Relaxed crystal structures

Tl3OI (P63/mmc), relaxed in r2SCAN+rVV10:
{"group": "P6_3/mmc", "cell": {"a": 7.178, "c": 6.391}, "sites": [["Tl", "6h", 0.1599, 0.3198, 0.25], ["O", "2a", 0, 0, 0], ["I", "2d", "1/3", "2/3", 0.75]]}

Tl3OI (Pm-3m), relaxed in r2SCAN+rVV10:
{"group": "Pm-3m", "cell": {"a": 5.257}, "sites": [["Tl", "3d", 0.5, 0, 0], ["O", "1a", 0, 0, 0], ["I", "1b", 0.5, 0.5, 0.5]]}

Tl5O2I (P21/m), relaxed in r2SCAN+rVV10:
{"group": "P2_1/m", "cell": {"a": 10.577, "b": 6.315, "c": 7.257, "beta": 118.82}, "sites": [["Tl", "2e", 0.0676, 0.25, 0.1975], ["Tl", "2e", 0.389, 0.25, 0.1949], ["Tl", "2e", 0.7416, 0.25, 0.1846], ["Tl", "2e", 0.0728, 0.25, 0.7198], ["Tl", "2e", 0.737, 0.25, 0.7071], ["I", "2e", 0.4107, 0.25, 0.7278], ["O", "4f", 0.1715, 0.0038, 0.0041]]}

Tl2CaO2 (P-3m1), relaxed in r2SCAN+rVV10:
{"group": "P-3m1", "cell": {"a": 3.447, "c": 9.16}, "sites": [["Ca", "1a", 0, 0, 0], ["O", "2d", "1/3", "2/3", 0.1412], ["Tl", "2d", "1/3", "2/3", 0.686]]}

Tl4CaO3 (P3m1), relaxed in r2SCAN+rVV10:
{"group": "P3m1", "cell": {"a": 3.445, "c": 15.792}, "sites": [["Ca", "1a", 0, 0, 0], ["O", "1b", "1/3", "2/3", 0.082], ["Tl", "1c", "2/3", "1/3", 0.1821], ["Tl", "1a", 0, 0, 0.3983], ["O", "1b", "1/3", "2/3", 0.4982], ["Tl", "1a", 0, 0, 0.5981], ["Tl", "1b", "1/3", "2/3", 0.8179], ["O", "1c", "2/3", "1/3", 0.9181]]}

Tl4CaO3 (R3m), relaxed in r2SCAN+rVV10:
{"group": "R3m", "cell": {"a": 3.443, "c": 47.354}, "sites": [["Ca", "3a", 0, 0, 0], ["O", "3a", 0, 0, 0.3607], ["Tl", "3a", 0, 0, 0.7275], ["Tl", "3a", 0, 0, 0.4672], ["O", "3a", 0, 0, 0.8339], ["Tl", "3a", 0, 0, 0.5339], ["Tl", "3a", 0, 0, 0.2726], ["O", "3a", 0, 0, 0.6393]]}

Tl6Ca2O5 (C2/m), relaxed in r2SCAN+rVV10:
{"group": "C2/m", "cell": {"a": 15.864, "b": 3.404, "c": 12.137, "beta": 129.02}, "sites": [["O", "2a", 0, 0, 0], ["Ca", "4i", 0.1898, 0, 0.0596], ["O", "4i", 0.3593, 0, 0.1039], ["O", "4i", 0.7596, 0, 0.2311], ["Tl", "4i", 0.5614, 0, 0.1849], ["Tl", "4i", 0.9366, 0, 0.2952], ["Tl", "4i", 0.3043, 0, 0.4133]]}
